Relaxed structures from a DFT study of interstitial Ni inside the layer in free-standing monolayer 1T-PtSe2

They can include metastable forms and reference structures, such as a clean host or a free molecule. Learned potentials proposed many of the starting structures, and made any amorphous part.

A slab (NiPt25Se50, charge -2, net moment 2 μB), relaxed in r2SCAN+rVV10:
76
Lattice="18.4222 0 0 -9.2111 15.9541 0 0 0 19" pbc="T T F"
Pt 18.367 0.033 7.869
Se 16.32 1.215 7.978
Se 2.057 1.17 8.071
Se 9.228 13.589 8.068
Se 5.526 1.055 8.317
Se 9.206 1.072 8.303
Se 12.875 1.065 8.276
Se 0.007 4.224 8.278
Se 3.689 4.256 8.302
Se 7.37 4.257 8.317
Se 11.038 4.265 8.303
Se 14.727 4.274 8.275
Se -1.847 7.437 8.283
Se 1.856 7.433 8.284
Se 5.535 7.442 8.309
Se 9.211 7.446 8.316
Se 12.887 7.448 8.303
Se -3.693 10.64 8.303
Se 0.004 10.636 8.277
Se 3.704 10.633 8.284
Se 7.371 10.634 8.302
Se 11.063 10.644 8.316
Se -5.541 13.837 8.333
Se -1.848 13.836 8.303
Se 1.848 13.838 8.283
Se 5.56 13.839 8.279
Pt 3.672 0.002 9.64
Pt 14.76 0.018 9.567
Pt 1.837 3.162 9.601
Pt 5.52 3.186 9.634
Pt 9.21 3.191 9.637
Pt 12.898 3.191 9.603
Pt 16.577 3.167 9.566
Pt -3.679 6.381 9.621
Pt 0.003 6.372 9.598
Pt 3.682 6.378 9.63
Pt 7.369 6.384 9.642
Pt 11.054 6.385 9.637
Pt -5.52 9.576 9.64
Pt -1.834 9.57 9.61
Pt 1.847 9.572 9.603
Pt 5.53 9.579 9.63
Pt 9.214 9.583 9.633
Pt -7.375 12.775 9.639
Pt -3.682 12.764 9.635
Pt 0.008 12.761 9.61
Pt 3.696 12.768 9.597
Pt 7.393 12.785 9.6
Pt -1.84 15.95 9.64
Pt 1.848 15.952 9.622
Ni -9.104 15.893 10.299
Se 3.666 2.125 10.942
Se 11.065 2.122 10.943
Se 14.752 2.121 10.893
Se -1.822 5.329 10.942
Se 1.822 5.324 10.947
Se 12.907 5.314 10.943
Se 0.007 8.501 10.924
Se -1.827 11.693 10.939
Se 1.855 11.7 10.924
Se 5.513 11.717 10.947
Se 9.206 11.719 10.941
Se 3.687 14.87 10.943
Se 7.367 2.121 10.961
Se -0.017 2.196 10.985
Se 5.519 5.317 10.958
Se 9.213 5.319 10.967
Se -3.66 8.512 10.955
Se 3.67 8.519 10.952
Se 7.368 8.519 10.958
Se 11.06 8.516 10.961
Se -5.492 11.691 10.983
Se -3.658 14.868 10.983
Se 0.011 14.87 10.956
Se 7.302 14.872 10.988
Se -7.203 14.796 11.131

A slab (NiPt25Se50, charge -2, net moment 2 μB), relaxed in r2SCAN+rVV10:
76
Lattice="18.4222 0 0 -9.2111 15.9541 0 0 0 19" pbc="T T F"
Pt -0.001 0.517 7.84
Se 2.24 1.219 8.013
Se 16.183 1.221 8.009
Se 0.003 4.189 8.272
Se 3.731 4.28 8.332
Se 14.696 4.28 8.331
Se -1.855 7.442 8.346
Se 1.86 7.442 8.346
Se 5.587 1.052 8.385
Se 9.213 1.067 8.422
Se 12.838 1.053 8.382
Se 7.395 4.273 8.397
Se 11.03 4.274 8.397
Se 5.55 7.461 8.39
Se 9.214 7.48 8.425
Se 12.877 7.461 8.39
Se -3.69 10.645 8.41
Se 0.003 10.638 8.384
Se 3.695 10.645 8.408
Se 7.381 10.674 8.435
Se 11.047 10.674 8.436
Se -5.517 13.817 8.424
Se -1.838 13.831 8.429
Se 1.842 13.831 8.427
Se 5.523 13.817 8.421
Se 9.216 13.931 8.484
Pt 1.864 3.159 9.586
Pt 16.563 3.159 9.585
Pt 0.003 6.352 9.632
Pt 3.708 0.002 9.683
Pt 14.718 0.003 9.679
Pt 5.538 3.194 9.691
Pt 9.213 3.199 9.738
Pt 12.888 3.194 9.689
Pt -3.682 6.378 9.687
Pt 3.688 6.378 9.687
Pt 7.374 6.397 9.731
Pt 11.052 6.397 9.731
Pt -5.523 9.58 9.737
Pt -1.836 9.556 9.7
Pt 1.841 9.556 9.699
Pt 5.528 9.581 9.736
Pt 0.003 12.75 9.74
Pt 3.686 12.762 9.749
Pt 9.214 9.609 9.759
Pt -7.348 12.802 9.777
Pt -3.681 12.762 9.751
Pt 7.354 12.804 9.774
Pt -1.829 15.948 9.758
Pt 1.833 15.948 9.757
Ni 9.22 15.797 10.195
Se 0.002 2.144 10.95
Se 3.669 2.137 10.967
Se 14.757 2.137 10.964
Se -1.813 5.277 10.959
Se 1.818 5.278 10.959
Se 5.516 5.317 11.023
Se 12.911 5.316 11.023
Se -3.66 8.492 11.037
Se 0.003 8.473 11.004
Se 3.666 8.493 11.037
Se 7.363 2.135 11.056
Se 11.064 2.135 11.055
Se 9.213 5.33 11.062
Se 7.364 8.523 11.065
Se 11.063 8.522 11.066
Se -5.49 11.682 11.093
Se -1.822 11.664 11.058
Se 1.828 11.665 11.057
Se 5.496 11.684 11.09
Se 9.213 11.751 11.073
Se -3.67 14.88 11.088
Se 0.003 14.861 11.096
Se 3.675 14.88 11.086
Se -7.229 14.875 11.16
Se 7.238 14.881 11.151

A slab (NiPt25Se50, charge -2), relaxed in r2SCAN+rVV10:
76
Lattice="18.4222 0 0 -9.2111 15.9541 0 0 0 19" pbc="T T F"
Pt 0.002 0.59 7.867
Se 2.262 1.225 8.001
Se 16.164 1.225 8
Se 5.643 1.094 8.323
Se 12.784 1.093 8.323
Se 0.002 4.167 8.32
Se 9.213 1.088 8.395
Se 3.719 4.285 8.358
Se 7.399 4.311 8.404
Se 11.027 4.311 8.404
Se 14.707 4.285 8.358
Se -1.848 7.424 8.388
Se 1.853 7.424 8.388
Se 5.541 7.466 8.442
Se 12.886 7.466 8.442
Se -3.687 10.626 8.434
Se 0.002 10.618 8.401
Se 3.691 10.626 8.434
Se -5.508 13.796 8.418
Se -1.832 13.825 8.409
Se 1.837 13.825 8.409
Se 5.513 13.796 8.418
Se 9.213 7.508 8.483
Se 7.382 10.678 8.504
Se 11.045 10.678 8.504
Se 9.213 14.062 8.69
Pt 3.757 0.009 9.627
Pt 14.67 0.009 9.627
Pt 1.863 3.126 9.621
Pt 16.563 3.126 9.62
Pt 7.396 0.002 9.726
Pt 11.031 0.002 9.726
Pt 5.55 3.204 9.683
Pt 9.213 3.213 9.729
Pt 12.876 3.204 9.683
Pt 0.002 6.33 9.677
Pt -3.676 6.365 9.729
Pt 3.68 6.365 9.729
Pt -1.833 9.545 9.728
Pt 1.837 9.545 9.729
Pt 0.002 12.747 9.732
Pt -3.667 12.758 9.75
Pt 3.671 12.758 9.75
Pt 7.374 6.41 9.774
Pt 11.052 6.41 9.773
Pt -5.516 9.583 9.784
Pt 5.521 9.583 9.784
Pt 9.213 9.625 9.832
Pt -7.329 12.822 9.822
Pt 7.333 12.822 9.823
Ni 9.213 15.753 10.249
Se 0.002 2.025 10.971
Se 3.705 2.115 10.951
Se 7.371 2.133 11.036
Se 11.056 2.133 11.036
Se 14.722 2.115 10.951
Se -1.812 5.247 11.001
Se 1.817 5.247 11.001
Se 0.002 8.463 11.04
Se 5.518 5.305 11.054
Se 9.213 5.327 11.087
Se 12.908 5.305 11.054
Se -3.655 8.487 11.075
Se 3.659 8.486 11.075
Se 7.356 8.531 11.127
Se 11.07 8.531 11.127
Se -5.456 11.69 11.127
Se -1.814 11.668 11.065
Se 1.818 11.668 11.066
Se 5.46 11.69 11.127
Se 9.213 11.789 11.133
Se -3.654 14.894 11.055
Se 0.002 14.863 11.077
Se 3.658 14.894 11.055
Se -7.207 14.984 11.087
Se 7.212 14.984 11.088

A slab (NiPt25Se50, charge -2, net moment 2 μB), relaxed in HSE06:
76
Lattice="18.4601 0 0 -9.23 15.9869 0 0 0 19" pbc="T T F"
Pt -0.003 0.537 7.837
Se 2.237 1.235 8.062
Se 16.221 1.237 8.057
Se 0.001 4.212 8.325
Se 5.586 1.058 8.402
Se 9.229 1.074 8.432
Se 12.872 1.059 8.399
Se 3.732 4.287 8.364
Se 7.406 4.283 8.419
Se 11.053 4.283 8.418
Se 14.728 4.288 8.363
Se -1.86 7.457 8.376
Se 1.861 7.457 8.376
Se 5.559 7.472 8.416
Se 12.902 7.472 8.416
Se -3.701 10.663 8.431
Se 0 10.658 8.403
Se 3.702 10.663 8.429
Se 5.534 13.841 8.448
Se -1.844 13.859 8.439
Se 1.845 13.859 8.438
Se 9.23 7.49 8.451
Se 7.394 10.686 8.463
Se 11.068 10.686 8.464
Se -5.533 13.841 8.452
Se 9.233 13.928 8.532
Pt 1.868 3.179 9.612
Pt 16.592 3.179 9.61
Pt 0.001 6.371 9.649
Pt 3.72 0 9.689
Pt 14.739 0.001 9.684
Pt 5.547 3.2 9.694
Pt 9.23 3.205 9.734
Pt 12.913 3.201 9.692
Pt 3.694 6.393 9.695
Pt 7.387 6.407 9.736
Pt 11.073 6.407 9.736
Pt 14.767 6.393 9.695
Pt -5.535 9.597 9.74
Pt -1.842 9.579 9.702
Pt 1.844 9.579 9.701
Pt 5.536 9.597 9.739
Pt -3.687 12.786 9.748
Pt 0.001 12.778 9.73
Pt 3.689 12.787 9.745
Pt -1.834 15.982 9.745
Pt 1.834 15.983 9.744
Pt 9.23 9.621 9.767
Pt -7.36 12.814 9.789
Pt 7.363 12.816 9.786
Ni 9.236 15.843 10.203
Se 3.682 2.139 10.956
Se 7.379 2.136 11.029
Se 11.082 2.136 11.027
Se 14.778 2.139 10.953
Se 0 2.196 10.968
Se -1.824 5.305 10.957
Se 1.825 5.305 10.957
Se 5.527 5.326 11.008
Se 9.23 5.336 11.043
Se 12.934 5.326 11.007
Se -3.669 8.514 11.02
Se 0.001 8.499 10.987
Se 3.671 8.514 11.02
Se 7.375 8.536 11.05
Se -1.825 11.694 11.032
Se 1.828 11.694 11.03
Se 11.086 8.535 11.05
Se -5.493 11.701 11.075
Se 5.496 11.703 11.072
Se 9.23 11.764 11.061
Se -3.674 14.912 11.057
Se 0.001 14.894 11.06
Se 3.675 14.912 11.054
Se -7.206 14.883 11.163
Se 7.211 14.889 11.153

A slab (NiPt25Se50, charge -2, net moment 2 μB), relaxed in HSE06:
76
Lattice="18.4601 0 0 -9.23 15.9869 0 0 0 19" pbc="T T F"
Pt 18.395 0.033 7.877
Se 16.349 1.221 8.047
Se 2.055 1.174 8.137
Se 9.242 13.615 8.132
Se 5.533 1.06 8.345
Se 9.225 1.077 8.329
Se 12.907 1.068 8.316
Se 0.005 4.235 8.328
Se 3.695 4.262 8.336
Se 7.384 4.265 8.344
Se 11.062 4.271 8.334
Se 14.759 4.277 8.316
Se 1.857 7.449 8.315
Se -1.853 7.452 8.315
Se 5.547 7.455 8.334
Se 9.229 7.459 8.344
Se 12.91 7.46 8.33
Se -3.702 10.66 8.33
Se 0.002 10.657 8.302
Se 3.709 10.655 8.314
Se 7.387 10.656 8.335
Se 11.079 10.664 8.345
Se -1.853 13.864 8.329
Se 1.851 13.867 8.314
Se 5.567 13.867 8.328
Se -5.552 13.864 8.367
Pt 11.077 -0.002 9.63
Pt 14.776 0.014 9.599
Pt 1.844 3.183 9.628
Pt 5.532 3.193 9.643
Pt 9.228 3.198 9.644
Pt 12.923 3.197 9.62
Pt 16.606 3.186 9.599
Pt -3.69 6.396 9.631
Pt 0.001 6.389 9.614
Pt 3.69 6.393 9.636
Pt 7.383 6.396 9.647
Pt 11.075 6.397 9.644
Pt -5.534 9.593 9.643
Pt -1.841 9.59 9.614
Pt 1.849 9.592 9.608
Pt 5.539 9.595 9.636
Pt 9.231 9.6 9.642
Pt -3.69 12.789 9.641
Pt 0.005 12.788 9.614
Pt 3.699 12.793 9.613
Pt 7.397 12.799 9.627
Pt -1.845 15.984 9.643
Pt 3.69 -0.001 9.656
Pt -7.383 12.791 9.655
Ni -9.158 15.945 10.309
Se 3.681 2.13 10.936
Se 7.383 2.125 10.945
Se 11.082 2.126 10.932
Se 14.776 2.128 10.898
Se 1.831 5.348 10.941
Se 5.53 5.329 10.943
Se 12.931 5.327 10.933
Se -1.833 5.352 10.938
Se -3.671 8.532 10.939
Se 0.005 8.526 10.91
Se 3.676 8.536 10.936
Se 7.38 8.533 10.943
Se 11.082 8.531 10.945
Se -1.83 11.716 10.922
Se 1.85 11.721 10.909
Se 5.515 11.728 10.94
Se 9.226 11.734 10.935
Se 0.006 14.901 10.938
Se 3.68 14.899 10.937
Se -0.015 2.259 11.019
Se 9.231 5.329 10.952
Se -5.502 11.71 10.967
Se -3.662 14.898 10.967
Se 7.266 14.869 11.021
Se -7.2 14.814 11.123

A slab (NiPt25Se50, charge -2), relaxed in HSE06:
76
Lattice="18.4601 0 0 -9.23 15.9869 0 0 0 19" pbc="T T F"
Pt 0.001 0.619 7.865
Se 2.262 1.237 8.055
Se 16.199 1.237 8.055
Se 5.636 1.09 8.372
Se 9.23 1.092 8.431
Se 12.825 1.09 8.372
Se 0 4.188 8.376
Se 3.721 4.291 8.405
Se 7.411 4.316 8.447
Se 11.049 4.316 8.447
Se 14.739 4.291 8.404
Se -1.855 7.441 8.429
Se 1.856 7.441 8.429
Se 0 10.641 8.436
Se -1.839 13.855 8.444
Se 1.84 13.855 8.444
Se 5.552 7.476 8.481
Se 9.23 7.518 8.525
Se 12.909 7.476 8.48
Se -3.699 10.648 8.472
Se 3.7 10.648 8.472
Se 7.397 10.694 8.544
Se 11.064 10.694 8.544
Se -5.527 13.823 8.465
Se 5.528 13.823 8.464
Se 9.23 14.067 8.742
Pt 1.868 3.143 9.649
Pt 16.593 3.143 9.649
Pt 3.76 0.009 9.654
Pt 7.408 0.001 9.741
Pt 11.053 0.001 9.741
Pt 14.702 0.009 9.654
Pt 5.557 3.208 9.706
Pt 9.23 3.218 9.749
Pt 12.903 3.208 9.705
Pt 0 6.349 9.7
Pt 3.688 6.381 9.749
Pt 14.773 6.381 9.749
Pt -1.839 9.568 9.744
Pt 1.84 9.568 9.744
Pt 0 12.774 9.744
Pt 7.387 6.419 9.794
Pt 11.074 6.419 9.794
Pt -5.529 9.6 9.801
Pt 5.53 9.6 9.801
Pt -7.348 12.841 9.849
Pt -3.677 12.784 9.766
Pt 3.678 12.784 9.766
Pt 7.349 12.841 9.848
Pt 9.23 9.639 9.851
Ni 9.23 15.795 10.242
Se 0 2.056 10.974
Se 3.709 2.12 10.957
Se 7.385 2.134 11.033
Se 11.076 2.134 11.033
Se 14.752 2.119 10.957
Se -1.821 5.271 11.007
Se 1.821 5.271 11.007
Se 0 8.487 11.034
Se -3.664 14.924 11.048
Se 3.665 14.924 11.048
Se 5.528 5.316 11.052
Se 9.23 5.334 11.087
Se 12.933 5.316 11.052
Se -3.664 8.508 11.071
Se 3.665 8.508 11.071
Se 7.368 8.544 11.123
Se 11.093 8.544 11.123
Se -5.466 11.71 11.123
Se -1.82 11.696 11.057
Se 1.82 11.696 11.057
Se 5.467 11.71 11.123
Se 9.23 11.802 11.135
Se 0.001 14.894 11.068
Se -7.199 14.991 11.106
Se 7.2 14.991 11.105

A slab (NiPt25Se50, net moment 2 μB), relaxed in r2SCAN+rVV10:
76
Lattice="18.4222 0 0 -9.2111 15.9541 0 0 0 19" pbc="T T F"
Se 16.398 1.414 7.978
Se 9.423 13.498 7.981
Se 1.828 1.055 8.072
Se 12.905 1.1 8.145
Se 3.707 10.65 8.148
Se 7.405 10.627 8.145
Se 1.865 13.84 8.149
Se 5.603 13.871 8.118
Se 5.454 1.028 8.179
Se 9.191 1.059 8.165
Se 3.616 4.209 8.179
Se 7.319 4.226 8.182
Se -0.047 4.299 8.218
Se 11.023 4.258 8.182
Se 14.697 4.336 8.2
Se 5.512 7.43 8.165
Se 9.199 7.418 8.182
Se 12.889 7.442 8.219
Se -1.846 7.47 8.25
Se 1.827 7.453 8.195
Se 0.012 10.643 8.203
Se 11.103 10.562 8.2
Se -5.511 13.765 8.219
Se -1.843 13.81 8.196
Pt 8.967 15.816 8.17
Se -3.665 10.622 8.25
Pt 14.805 0.061 9.439
Pt 3.741 12.797 9.446
Pt 7.455 12.791 9.44
Pt 11.071 0.014 9.471
Pt 1.755 3.146 9.511
Pt 5.468 3.157 9.503
Pt 9.179 3.18 9.498
Pt 12.874 3.211 9.501
Pt 3.664 6.363 9.495
Pt 7.343 6.36 9.498
Pt 11.034 6.371 9.523
Pt 9.218 9.545 9.501
Pt 1.873 9.593 9.503
Pt 5.548 9.581 9.47
Pt 0.033 12.78 9.504
Pt -5.609 15.902 9.512
Pt -1.868 15.947 9.496
Pt -1.9 3.301 9.555
Pt -3.697 6.419 9.57
Pt 0 6.409 9.559
Pt -5.501 9.544 9.57
Pt -1.813 9.589 9.569
Pt -7.303 12.66 9.556
Pt -3.66 12.75 9.56
Ni 0.136 0.079 10.635
Se 3.603 2.081 10.819
Se 7.329 2.115 10.817
Se 11.038 2.126 10.81
Se 14.712 2.148 10.826
Se 1.844 5.293 10.834
Se 5.496 5.29 10.816
Se 9.179 5.3 10.831
Se 3.713 8.51 10.807
Se 7.36 8.497 10.81
Se 1.912 11.74 10.8
Se 5.592 11.737 10.759
Se 9.217 11.668 10.827
Se -3.704 14.905 10.835
Se 0.016 14.915 10.807
Se 3.75 14.929 10.758
Se 12.872 5.32 10.86
Se -1.851 5.392 10.921
Se -3.653 8.528 10.917
Se 0.051 8.54 10.872
Se 11.043 8.488 10.86
Se -5.467 11.655 10.921
Se -1.79 11.728 10.872
Se 7.318 14.862 10.883
Se -0.111 2.37 11.022
Se -7.214 14.674 11.022

A slab (NiPt25Se50, charge +2, net moment 2 μB), relaxed in HSE06:
76
Lattice="18.4601 0 0 -9.23 15.9869 0 0 0 19" pbc="T T F"
Pt 0 0.003 7.841
Se 2.044 1.177 8.1
Se 16.417 1.178 8.1
Se 9.231 13.63 8.098
Se 9.23 1.048 8.378
Se 5.516 1.06 8.36
Se 12.945 1.06 8.36
Se 0 4.242 8.368
Se 3.676 4.248 8.357
Se 14.785 4.248 8.357
Se 7.376 4.259 8.36
Se 11.084 4.259 8.36
Se -1.83 7.465 8.398
Se 1.831 7.465 8.399
Se 5.523 7.472 8.376
Se 9.23 7.472 8.36
Se 12.938 7.472 8.375
Se -3.682 10.673 8.401
Se 0 10.66 8.417
Se 3.682 10.673 8.401
Se 7.39 10.684 8.359
Se 11.071 10.684 8.359
Se -1.852 13.841 8.403
Se 1.853 13.841 8.403
Se -5.555 13.867 8.373
Se 5.556 13.868 8.373
Pt 3.651 0.007 9.677
Pt 7.373 0 9.684
Pt 11.088 0 9.684
Pt 14.81 0.007 9.677
Pt 1.831 3.158 9.672
Pt 5.528 3.193 9.666
Pt 9.23 3.197 9.662
Pt 12.933 3.193 9.665
Pt 16.63 3.159 9.672
Pt -3.685 6.386 9.679
Pt 0 6.373 9.699
Pt 3.686 6.386 9.68
Pt 7.383 6.397 9.661
Pt 11.078 6.397 9.661
Pt -5.543 9.604 9.681
Pt -1.847 9.592 9.711
Pt 1.848 9.592 9.711
Pt 5.544 9.604 9.681
Pt 9.23 9.606 9.666
Pt -3.711 12.802 9.705
Pt 0 12.793 9.713
Pt 3.712 12.802 9.705
Pt 7.411 12.825 9.676
Pt 11.05 12.825 9.676
Ni 0 0 10.423
Se 3.684 2.129 10.994
Se 7.379 2.142 10.969
Se 11.082 2.142 10.969
Se 14.777 2.129 10.993
Se -1.854 5.281 10.976
Se 1.855 5.281 10.976
Se 5.543 5.322 10.967
Se 9.231 5.331 10.957
Se 12.918 5.322 10.967
Se -3.708 8.518 10.991
Se 0 8.506 11.009
Se 3.708 8.518 10.991
Se 7.395 8.528 10.967
Se 11.066 8.528 10.967
Se -5.585 11.742 10.98
Se -1.863 11.734 11.013
Se 1.864 11.734 11.013
Se 5.586 11.742 10.98
Se 9.23 11.735 10.994
Se 0 14.941 10.994
Se -3.729 14.954 10.982
Se 3.73 14.954 10.982
Se 0 2.303 11.154
Se -7.236 14.837 11.159
Se 7.237 14.837 11.159

A slab (NiPt25Se50, charge +1, net moment 3 μB), relaxed in HSE06:
76
Lattice="18.4601 0 0 -9.23 15.9869 0 0 0 19" pbc="T T F"
Se 16.424 1.381 7.963
Se 9.408 13.531 7.961
Se 1.855 1.072 8.066
Se 12.931 1.088 8.142
Se 7.407 10.654 8.142
Se 5.594 13.887 8.119
Pt 9.033 15.873 8.107
Se 5.463 1.034 8.189
Se 9.208 1.054 8.165
Se 3.627 4.214 8.189
Se 7.338 4.237 8.174
Se -0.033 4.288 8.233
Se 11.056 4.263 8.167
Se 14.751 4.308 8.193
Se 5.517 7.448 8.165
Se 9.22 7.443 8.167
Se -1.84 7.477 8.249
Se 1.823 7.464 8.208
Se 12.924 7.462 8.204
Se 11.107 10.62 8.193
Se -3.675 10.655 8.249
Se 0.004 10.661 8.216
Se 3.698 10.666 8.16
Se -5.533 13.814 8.233
Se -1.854 13.834 8.208
Se 1.856 13.857 8.16
Pt 14.819 0.05 9.42
Pt 3.738 12.816 9.436
Pt 7.452 12.808 9.42
Pt 11.087 0.009 9.452
Pt 1.777 3.165 9.525
Pt 5.492 3.171 9.488
Pt 9.206 3.189 9.466
Pt 12.907 3.208 9.471
Pt -1.883 3.268 9.545
Pt -3.699 6.416 9.534
Pt 3.675 6.378 9.481
Pt 7.364 6.378 9.466
Pt 11.062 6.387 9.483
Pt -5.524 9.575 9.534
Pt -1.827 9.603 9.549
Pt 1.867 9.606 9.496
Pt 5.551 9.597 9.452
Pt 9.232 9.574 9.471
Pt -7.342 12.722 9.545
Pt 0.023 12.801 9.496
Pt -5.601 15.944 9.525
Pt -1.869 15.981 9.481
Pt -0.001 6.411 9.551
Pt -3.678 12.781 9.55
Ni 0.108 0.063 10.635
Se 5.603 11.757 10.719
Se 3.753 14.961 10.719
Se 3.641 2.102 10.811
Se 7.359 2.127 10.774
Se 11.064 2.133 10.761
Se 14.741 2.14 10.793
Se 1.856 5.307 10.807
Se 5.522 5.31 10.774
Se 9.208 5.316 10.771
Se 12.899 5.325 10.8
Se 0.038 8.55 10.839
Se 3.72 8.525 10.772
Se 7.38 8.515 10.76
Se 11.061 8.508 10.799
Se -1.807 11.745 10.839
Se 9.224 11.696 10.793
Se 1.907 11.759 10.773
Se -3.707 14.941 10.807
Se 0.013 14.947 10.772
Se -1.862 5.378 10.873
Se -3.678 8.534 10.857
Se -5.503 11.686 10.872
Se 7.283 14.862 10.88
Se -0.079 2.428 11.039
Se -7.169 14.706 11.038

A slab (NiPt25Se50, charge +1, net moment 3 μB), relaxed in HSE06:
76
Lattice="18.4601 0 0 -9.23 15.9869 0 0 0 19" pbc="T T F"
Se 2.213 1.072 7.961
Se 16.248 1.071 7.962
Pt 0.001 0.222 8.106
Se 0 4.196 8.12
Se 3.707 4.242 8.141
Se 14.754 4.242 8.141
Se 9.23 13.839 8.065
Se 5.586 1.056 8.193
Se 9.23 1.061 8.203
Se 12.875 1.056 8.193
Se 7.395 4.278 8.166
Se 11.066 4.278 8.166
Se -1.842 7.448 8.158
Se 1.842 7.448 8.158
Se 5.539 7.483 8.163
Se 9.23 7.511 8.172
Se 12.922 7.483 8.163
Se -3.677 10.674 8.206
Se 0 10.651 8.214
Se 3.678 10.674 8.206
Se 7.394 10.737 8.188
Se 11.067 10.737 8.188
Se -1.834 13.84 8.248
Se 1.835 13.84 8.248
Se -5.5 13.87 8.232
Se 5.5 13.869 8.232
Pt 1.864 3.127 9.421
Pt 16.596 3.127 9.421
Pt 0 6.34 9.435
Pt 5.555 3.203 9.471
Pt 9.23 3.211 9.482
Pt 12.906 3.203 9.471
Pt 3.695 6.379 9.45
Pt 7.389 6.418 9.464
Pt 11.072 6.418 9.464
Pt 14.766 6.379 9.45
Pt -5.544 9.613 9.479
Pt -1.844 9.565 9.494
Pt 1.845 9.565 9.494
Pt 5.544 9.613 9.479
Pt 9.23 9.643 9.486
Pt -3.677 12.78 9.549
Pt 0 12.766 9.547
Pt 3.678 12.78 9.549
Pt -7.378 12.863 9.524
Pt 7.379 12.863 9.524
Pt -5.459 15.982 9.545
Pt -1.824 15.981 9.533
Pt 1.825 15.981 9.533
Pt 5.459 15.982 9.545
Ni 9.23 15.86 10.636
Se -1.85 5.255 10.718
Se 1.85 5.255 10.718
Se 3.714 2.149 10.793
Se 14.747 2.148 10.793
Se 7.393 2.152 10.799
Se 11.068 2.152 10.799
Se 5.546 5.337 10.759
Se 12.915 5.337 10.759
Se 9.23 5.352 10.77
Se -3.707 8.501 10.77
Se 0 8.454 10.771
Se 3.708 8.501 10.77
Se 7.393 8.548 10.772
Se 11.068 8.548 10.771
Se -5.562 11.724 10.806
Se -1.844 11.677 10.837
Se 1.845 11.677 10.837
Se 5.563 11.723 10.806
Se 9.23 11.78 10.809
Se 0 2.247 10.881
Se -3.641 14.908 10.872
Se 0 14.903 10.856
Se 3.642 14.908 10.872
Se -7.088 14.839 11.039
Se 7.09 14.839 11.038

A slab (NiPt25Se50, net moment 2 μB), relaxed in HSE06:
76
Lattice="18.4601 0 0 -9.23 15.9869 0 0 0 19" pbc="T T F"
Pt 0.002 0.309 7.931
Se 2.251 1.07 7.976
Se 16.212 1.068 7.979
Se 9.229 13.88 8.092
Se 0 4.196 8.164
Se 3.718 4.232 8.193
Se 14.743 4.232 8.194
Se 7.401 4.265 8.241
Se 11.061 4.265 8.242
Se -1.845 7.446 8.2
Se 1.846 7.446 8.2
Se 5.545 7.476 8.206
Se 9.231 7.499 8.218
Se 12.916 7.475 8.206
Se 7.39 10.735 8.211
Se 11.071 10.735 8.21
Se 5.601 1.037 8.286
Se 12.86 1.037 8.287
Se 9.231 1.053 8.306
Se -3.677 10.676 8.251
Se 0 10.656 8.267
Se 3.677 10.676 8.251
Se -1.828 13.848 8.328
Se 1.829 13.848 8.328
Se -5.489 13.877 8.282
Se 5.489 13.877 8.284
Pt 1.859 3.129 9.463
Pt 16.602 3.128 9.464
Pt 5.555 3.195 9.542
Pt 12.906 3.195 9.543
Pt 0 6.342 9.475
Pt 3.697 6.376 9.493
Pt 7.39 6.417 9.519
Pt 11.071 6.417 9.519
Pt 14.764 6.376 9.493
Pt -5.548 9.616 9.513
Pt -1.846 9.564 9.539
Pt 1.847 9.564 9.539
Pt 5.549 9.616 9.514
Pt 9.23 9.649 9.51
Pt -7.385 12.878 9.536
Pt 7.385 12.877 9.537
Pt 9.231 3.208 9.57
Pt -3.68 12.779 9.602
Pt 0 12.761 9.62
Pt 3.681 12.779 9.603
Pt -5.464 15.975 9.603
Pt -1.822 15.974 9.631
Pt 1.822 15.974 9.632
Pt 5.465 15.974 9.605
Ni 9.23 15.915 10.402
Se 3.698 2.146 10.84
Se 14.764 2.146 10.842
Se -1.849 5.261 10.761
Se 1.85 5.261 10.76
Se 5.542 5.341 10.813
Se 12.919 5.342 10.813
Se 9.23 5.362 10.836
Se -3.711 8.502 10.81
Se 0 8.455 10.813
Se 3.712 8.502 10.81
Se 7.397 8.559 10.806
Se 11.064 8.559 10.806
Se -5.58 11.729 10.836
Se 5.58 11.728 10.837
Se 9.231 11.794 10.812
Se 7.388 2.152 10.888
Se 11.073 2.152 10.888
Se 0.001 2.273 10.931
Se -1.852 11.668 10.893
Se 1.852 11.667 10.894
Se -3.662 14.897 10.943
Se 3.662 14.897 10.945
Se 0 14.885 10.952
Se 7.176 14.85 11.069
Se -7.176 14.85 11.067
